Relaxed surfaces of TeSe2Zn3 (Imm2)

Miller indices refer to the conventional cell with roughly a = 4.1 Å, b = 12.3 Å, c = 5.8 Å. A slab's termination, or an adsorbate's site, needn't be the most stable one. Unless it was free, the lattice is the bulk crystal's, which may come from another functional.

A (010) slab (6 Se, 3 Te and 9 Zn atoms), relaxed in r2SCAN+rVV10 with the first 6 atoms held:
18
Lattice="4.0997 0 0 0 5.7712 0 0 0 30.6182" pbc="T T F"
Te 2.05 2.889 13.274
Zn 0 4.482 13.274
Se 0 0.019 15.346
Zn 2.05 1.389 15.425
Se 2.05 2.904 17.345
Zn 0 4.274 17.266
Te 0 5.618 6.876
Zn 2.05 1.127 7.665
Zn 0 4.306 9.147
Se 2.05 2.907 9.245
Zn 2.05 1.37 11.158
Se 0 5.758 11.165
Zn 2.05 1.596 19.407
Te 0 5.759 19.428
Se 2.05 2.909 21.492
Zn 0 4.297 21.645
Zn 2.05 0.992 22.95
Se 0 5.701 23.622

A (100) slab (10 Se, 5 Te and 15 Zn atoms), relaxed in r2SCAN+rVV10:
30
Lattice="5.7712 0 0 0 12.2871 0 0 0 22.4594" pbc="T T F"
Te 0.014 0 6.816
Se 0.051 4.069 7.035
Se 0.051 8.218 7.035
Zn 4.795 6.144 7.575
Zn 4.6 2.124 7.655
Zn 4.6 10.163 7.655
Zn 1.421 0 9.029
Zn 1.271 4.002 9.139
Zn 1.271 8.285 9.139
Se 2.778 2.055 9.209
Te 2.787 6.144 9.16
Se 2.778 10.232 9.209
Te 5.718 0 11.23
Zn 4.169 2.126 11.23
Se 5.698 4.063 11.23
Zn 4.381 6.144 11.23
Se 5.698 8.224 11.23
Zn 4.169 10.161 11.23
Se 2.778 2.055 13.25
Zn 1.271 4.002 13.32
Te 2.787 6.144 13.299
Zn 1.271 8.285 13.32
Se 2.778 10.232 13.25
Zn 1.421 0 13.43
Zn 4.6 2.124 14.804
Zn 4.6 10.163 14.804
Zn 4.795 6.144 14.884
Se 0.051 4.069 15.424
Se 0.051 8.218 15.424
Te 0.014 0 15.644

A (010) slab (6 Se, 3 Te and 9 Zn atoms), relaxed in r2SCAN+rVV10:
18
Lattice="4.0997 0 0 0 5.7712 0 0 0 30.8497" pbc="T T F"
Se 2.05 2.83 7.052
Zn 0 3.924 7.627
Zn 2.05 1.682 9.192
Te 0 0.083 9.316
Se 2.05 2.949 11.328
Zn 0 4.326 11.458
Zn 2.05 1.45 13.262
Se 0 0.078 13.361
Te 2.05 2.943 15.425
Zn 0 4.537 15.425
Se 0 0.078 17.488
Zn 2.05 1.45 17.587
Zn 0 4.326 19.392
Se 2.05 2.949 19.522
Te 0 0.083 21.534
Zn 2.05 1.682 21.658
Zn 0 3.924 23.223
Se 2.05 2.83 23.798

A (132) slab (12 Se, 6 Te and 18 Zn atoms), relaxed in r2SCAN+rVV10 with the first 12 atoms held:
36
Lattice="7.0902 0 0 -0.0217 10.0267 0 0 0 24.6821" pbc="T T F"
Zn 1.116 4.232 11.219
Te 3.555 0.021 11.312
Zn 6.03 0.89 11.323
Se 5.926 3.355 11.335
Se 1.149 6.697 11.31
Zn 3.477 7.454 11.418
Zn 7.021 7.582 13.264
Se 7.076 0.02 13.355
Te 2.37 3.371 13.356
Zn 4.844 4.24 13.367
Se 4.741 6.704 13.379
Zn 2.314 0.778 13.463
Te 5.849 3.358 6.951
Se 3.442 0.095 7.098
Se 1.086 6.804 7.131
Zn 0.932 4.498 7.731
Zn 3.138 7.842 7.708
Zn 5.569 0.943 7.761
Zn 2.335 0.893 9.114
Zn 4.752 4.031 9.237
Zn 0.123 7.56 9.235
Se 0.047 0.005 9.312
Se 2.367 3.358 9.28
Te 4.755 6.648 9.294
Zn 5.918 0.864 15.407
Se 5.949 3.341 15.363
Te 1.179 6.725 15.405
Se 3.586 10.007 15.392
Zn 3.673 7.53 15.478
Zn 1.19 4.119 15.587
Zn 2.15 1.096 16.936
Zn 4.413 4.417 16.864
Zn 6.646 7.794 17.063
Se 2.384 3.381 17.571
Se 4.602 6.696 17.562
Te 6.96 0.214 17.734

A (130) slab (20 Se, 10 Te and 30 Zn atoms), relaxed in r2SCAN+rVV10:
60
Lattice="5.7712 0 0 0 17.385 0 0 0 28.8939" pbc="T T F"
Te 0.209 0.248 8.416
Te 2.683 8.515 8.415
Zn 4.38 10.24 8.365
Zn 4.356 15.822 8.437
Zn 4.301 4.332 8.591
Se 0.183 5.855 8.626
Se 2.74 14.263 8.634
Se 2.733 2.723 8.678
Se 0.193 11.798 8.685
Zn 4.445 7.268 10.012
Zn 1.562 15.974 10.012
Zn 4.303 1.456 10.141
Zn 1.405 4.251 10.101
Zn 1.409 10.17 10.12
Zn 4.287 12.974 10.09
Se 5.767 8.702 11.53
Se 2.911 11.518 11.534
Se 5.769 2.853 11.562
Te 2.914 5.814 11.57
Te 0.01 14.545 11.563
Se 2.911 17.369 11.552
Zn 1.407 1.358 12.918
Zn 4.286 10.048 12.933
Zn 4.487 4.336 13.021
Zn 1.608 13.028 12.962
Zn 1.358 7.322 13.057
Zn 4.258 16.013 13.098
Se 2.899 8.659 14.421
Te 0.004 11.596 14.432
Se 0.015 17.378 14.435
Te 2.89 2.88 14.461
Se 0.013 5.818 14.473
Se 2.901 14.483 14.459
Zn 4.244 7.154 15.837
Zn 1.373 15.848 15.796
Zn 4.494 1.448 15.932
Zn 1.601 10.14 15.872
Zn 1.4 4.428 15.961
Zn 4.293 13.118 15.976
Te 0.028 8.663 17.323
Se 2.884 11.624 17.332
Se 0.026 14.493 17.342
Te 2.896 17.316 17.331
Se 0.025 2.958 17.36
Se 2.881 5.774 17.364
Zn 1.401 1.503 18.804
Zn 4.295 4.306 18.774
Zn 4.291 10.225 18.793
Zn 1.417 13.02 18.753
Zn 1.559 7.208 18.882
Zn 4.448 15.887 18.882
Se 3.079 2.678 20.209
Se 5.618 11.753 20.216
Se 5.626 0.214 20.26
Se 3.068 8.621 20.267
Zn 1.416 10.144 20.303
Zn 1.495 4.236 20.528
Te 5.569 5.962 20.479
Te 3.095 14.228 20.477
Zn 1.47 16.039 20.457
